Relaxed structures: P-6m2 WN(10-12) on R-3m RbErS2(0001)

5 cells of WN(10-12) on 6 of RbErS2(0001), with [5-4-1-3] along [1-210]; the film is strained by +3.1% and −0.8% in the plane and −1.0% along its normal. The learned potential PET-MAD placed the film on the substrate, for up to three pairs of terminations. DFT then relaxed up to 6 Å on each side of the interface, with the rest of the substrate held and the rest of the film rigid, and the same atoms of each slab alone.

The interface (18 Er, 50 N, 18 Rb, 36 S and 50 W atoms), relaxed in r2SCAN+rVV10:
172
Lattice="-7.9986 0 0 -1.9996 -10.3904 0 0 0 50.4" pbc="T T F"
Rb -8.021 -6.94 6.636
Rb -2.022 -3.477 6.636
Rb -4.022 -0.013 6.636
S -6.006 -8.083 8.7
S -2.001 -8.079 8.72
S -8.005 -4.62 8.7
S -4.001 -4.616 8.72
S -6 -1.152 8.72
S -2.006 -1.156 8.7
Er -8.02 -9.246 10.213
Er -3.989 -9.231 10.179
Er -5.989 -5.767 10.179
Er -2.021 -5.783 10.213
Er -7.989 -2.304 10.179
Er -4.021 -2.319 10.213
S -5.99 -10.382 11.699
S -7.989 -6.919 11.699
S -4.014 -6.933 11.698
S -6.014 -3.469 11.698
S -1.99 -3.455 11.699
S -0.015 -0.006 11.698
Rb -5.999 -8.082 14.017
Rb -2 -8.082 14.017
Rb -7.999 -4.618 14.017
Rb -3.999 -4.618 14.017
Rb -5.999 -1.154 14.017
Rb -2 -1.154 14.017
S -7.999 -9.236 16.36
S -3.999 -9.236 16.36
S -5.999 -5.772 16.36
S -2 -5.772 16.36
S -7.999 -2.309 16.36
S -3.999 -2.309 16.36
Er -7.999 -6.927 17.821
Er -3.999 -6.927 17.821
Er -5.999 -3.463 17.821
Er -2 -3.463 17.821
Er -3.999 0 17.821
Er 0 0 17.821
S -5.999 -8.082 19.282
S -2 -8.082 19.282
S -7.999 -4.618 19.282
S -3.999 -4.618 19.282
S -5.999 -1.154 19.282
S -2 -1.154 19.282
Rb -7.999 -9.236 21.625
Rb -3.999 -9.236 21.625
Rb -5.999 -5.772 21.625
Rb -2 -5.772 21.625
Rb -7.999 -2.309 21.625
Rb -3.999 -2.309 21.625
S -2.012 -3.465 23.947
S -9.987 -10.383 23.96
S -6.016 -10.388 23.96
S -8.005 -6.938 23.961
S -3.991 -6.929 23.961
S -5.999 -3.446 23.955
Er -5.986 -8.072 25.442
Er -7.986 -4.607 25.412
Er -4.028 -4.624 25.434
Er -1.991 -1.141 25.413
Er -2.009 -8.098 25.46
Er -6.019 -1.149 25.469
S -2.007 -5.767 26.844
S -7.98 -9.231 26.911
S -3.998 -9.24 26.865
S -6.007 -5.763 26.862
S -8.016 -2.311 26.867
S -4.002 -2.294 26.856
Rb -2.061 -3.48 28.931
Rb -8.056 -6.851 29.031
Rb -3.873 -0.025 29.087
W -8.435 -9.705 32.211
W -6.39 -7.621 32.255
W -4.362 -5.527 32.333
W -0.45 -1.41 32.266
W -2.408 -3.484 32.389
N -6.319 -9.735 32.886
N -4.256 -7.72 32.903
N -2.208 -5.666 32.892
N -8.259 -3.548 32.907
N -6.33 -1.38 32.908
W -2.825 -9.172 33.28
W -8.767 -7.114 33.276
W -6.806 -4.969 33.286
W -4.894 -2.823 33.278
W -2.878 -0.769 33.265
N -8.849 -9.12 34.13
N -6.838 -6.983 34.137
N -4.912 -4.796 34.109
N -2.999 -2.676 34.109
N -0.909 -0.756 34.119
W -3.291 -6.649 34.446
W -5.346 -8.666 34.49
W -1.289 -4.595 34.456
W -7.367 -2.431 34.491
W -5.369 -0.316 34.52
N -3.33 -8.642 35.397
N -1.308 -6.582 35.419
N -7.308 -4.464 35.397
N -5.367 -2.354 35.365
N -3.352 -0.28 35.372
W -3.841 -3.922 35.735
W -9.859 -10.181 35.764
W -7.838 -8.095 35.761
W -5.826 -5.997 35.75
W -1.876 -1.854 35.752
N -5.842 -8.1 36.538
N -3.832 -6.036 36.527
N -1.837 -3.988 36.548
N -7.857 -10.188 36.562
N -7.857 -1.892 36.551
W -4.346 -9.69 37.002
W -2.341 -7.612 36.997
W -8.328 -5.529 36.993
W -6.322 -3.455 36.987
W -4.339 -1.39 36.987
N -2.354 -9.701 37.809
N -8.353 -7.623 37.809
N -6.353 -5.545 37.809
N -4.354 -3.467 37.809
N -2.354 -1.389 37.809
W -6.854 -9.196 38.217
W -4.854 -7.118 38.217
W -2.854 -5.04 38.217
W -0.855 -2.962 38.217
W -6.854 -0.883 38.217
N -4.85 -9.207 39.028
N -2.85 -7.128 39.028
N -8.849 -5.05 39.028
N -6.849 -2.972 39.028
N -4.85 -0.894 39.028
W -9.327 -8.72 39.437
W -7.328 -6.642 39.437
W -5.328 -4.564 39.437
W -3.328 -2.486 39.437
W -1.329 -0.408 39.437
N -7.333 -8.72 40.297
N -5.334 -6.642 40.297
N -3.334 -4.564 40.297
N -1.334 -2.486 40.297
N -7.333 -0.408 40.297
W -5.859 -10.252 40.635
W -3.859 -8.174 40.635
W -1.859 -6.096 40.635
W -7.858 -4.018 40.635
W -5.859 -1.94 40.635
N -3.856 -10.247 41.386
N -1.857 -8.169 41.386
N -7.856 -6.091 41.386
N -5.856 -4.013 41.386
N -3.856 -1.935 41.386
W -8.31 -9.796 41.969
W -6.31 -7.718 41.969
W -4.311 -5.64 41.969
W -2.311 -3.562 41.969
W -0.311 -1.484 41.969
N -6.318 -9.759 42.595
N -4.319 -7.681 42.595
N -2.319 -5.602 42.595
N -8.318 -3.524 42.595
N -6.318 -1.446 42.595
W -2.868 -9.233 43.016
W -8.867 -7.155 43.016
W -6.867 -5.077 43.016
W -4.867 -2.999 43.016
W -2.868 -0.921 43.016
N -9.08 -8.966 43.738
N -7.081 -6.888 43.738
N -5.081 -4.81 43.738
N -3.081 -2.732 43.738
N -1.082 -0.654 43.738

The strained slab of P-6m2 WN(10-12) alone (50 N and 50 W atoms), relaxed in r2SCAN+rVV10:
100
Lattice="-7.9986 0 0 -1.9996 -10.3904 0 0 0 25.6" pbc="T T F"
W -8.432 -9.611 7.063
W -6.432 -7.534 7.063
W -4.433 -5.456 7.063
W -2.433 -3.377 7.063
W -0.433 -1.299 7.062
N -6.332 -9.713 7.712
N -4.332 -7.636 7.712
N -2.333 -5.557 7.712
N -8.332 -3.478 7.712
N -6.333 -1.4 7.712
W -2.89 -9.082 8.072
W -8.889 -7.003 8.071
W -6.89 -4.925 8.071
W -4.89 -2.847 8.072
W -2.89 -0.769 8.071
N -8.936 -9.007 8.917
N -6.937 -6.928 8.917
N -4.938 -4.85 8.917
N -2.938 -2.773 8.917
N -0.938 -0.695 8.917
W -5.395 -8.626 9.293
W -3.395 -6.548 9.292
W -1.396 -4.469 9.293
W -7.395 -2.391 9.293
W -5.395 -0.313 9.293
N -3.39 -8.575 10.175
N -1.391 -6.497 10.175
N -7.39 -4.418 10.175
N -5.39 -2.34 10.175
N -3.39 -0.262 10.175
W -9.9 -10.11 10.553
W -7.9 -8.031 10.553
W -5.9 -5.954 10.553
W -3.901 -3.876 10.553
W -1.901 -1.797 10.553
N -7.901 -10.155 11.35
N -5.901 -8.076 11.35
N -3.901 -5.998 11.35
N -1.902 -3.92 11.35
N -7.901 -1.842 11.35
W -4.395 -9.65 11.797
W -2.395 -7.572 11.796
W -8.394 -5.494 11.796
W -6.395 -3.416 11.796
W -4.395 -1.338 11.796
N -2.413 -9.658 12.611
N -8.412 -7.58 12.611
N -6.412 -5.502 12.611
N -4.412 -3.424 12.611
N -2.413 -1.346 12.611
W -6.912 -9.153 13.019
W -4.913 -7.075 13.019
W -2.913 -4.997 13.019
W -0.913 -2.919 13.019
W -6.912 -0.841 13.019
N -4.908 -9.164 13.829
N -2.908 -7.086 13.829
N -8.907 -5.008 13.829
N -6.908 -2.929 13.829
N -4.908 -0.851 13.829
W -9.386 -8.677 14.238
W -7.386 -6.599 14.238
W -5.386 -4.521 14.238
W -3.387 -2.443 14.238
W -1.387 -0.365 14.238
N -7.392 -8.678 15.098
N -5.392 -6.599 15.098
N -3.393 -4.521 15.098
N -1.393 -2.443 15.098
N -7.392 -0.365 15.098
W -5.917 -10.209 15.437
W -3.917 -8.131 15.437
W -1.918 -6.053 15.437
W -7.917 -3.975 15.437
W -5.917 -1.897 15.437
N -3.915 -10.205 16.188
N -1.915 -8.127 16.188
N -7.914 -6.048 16.188
N -5.915 -3.97 16.188
N -3.915 -1.892 16.188
W -8.368 -9.753 16.771
W -6.369 -7.675 16.771
W -4.369 -5.597 16.771
W -2.37 -3.519 16.771
W -0.37 -1.441 16.771
N -6.377 -9.716 17.397
N -4.377 -7.638 17.397
N -2.378 -5.56 17.397
N -8.377 -3.482 17.397
N -6.377 -1.403 17.397
W -2.926 -9.19 17.817
W -8.925 -7.112 17.817
W -6.926 -5.034 17.817
W -4.926 -2.956 17.817
W -2.926 -0.878 17.817
N -9.139 -8.924 18.54
N -7.139 -6.845 18.54
N -5.139 -4.767 18.54
N -3.14 -2.689 18.54
N -1.14 -0.611 18.54
